Relaxed crystal structures

LiCd2GaS4 (Pmn21), relaxed in r2SCAN:
{"group": "Pmn2_1", "cell": {"a": 8.087, "b": 6.88, "c": 6.518}, "sites": [["Li", "2a", 0, 0.1605, 0.997], ["Cd", "4b", 0.2469, 0.323, 0.4907], ["Ga", "2a", 0, 0.8264, 0.4924], ["S", "2a", 0, 0.1345, 0.6234], ["S", "2a", 0, 0.8372, 0.1425], ["S", "4b", 0.2379, 0.6783, 0.6001]]}
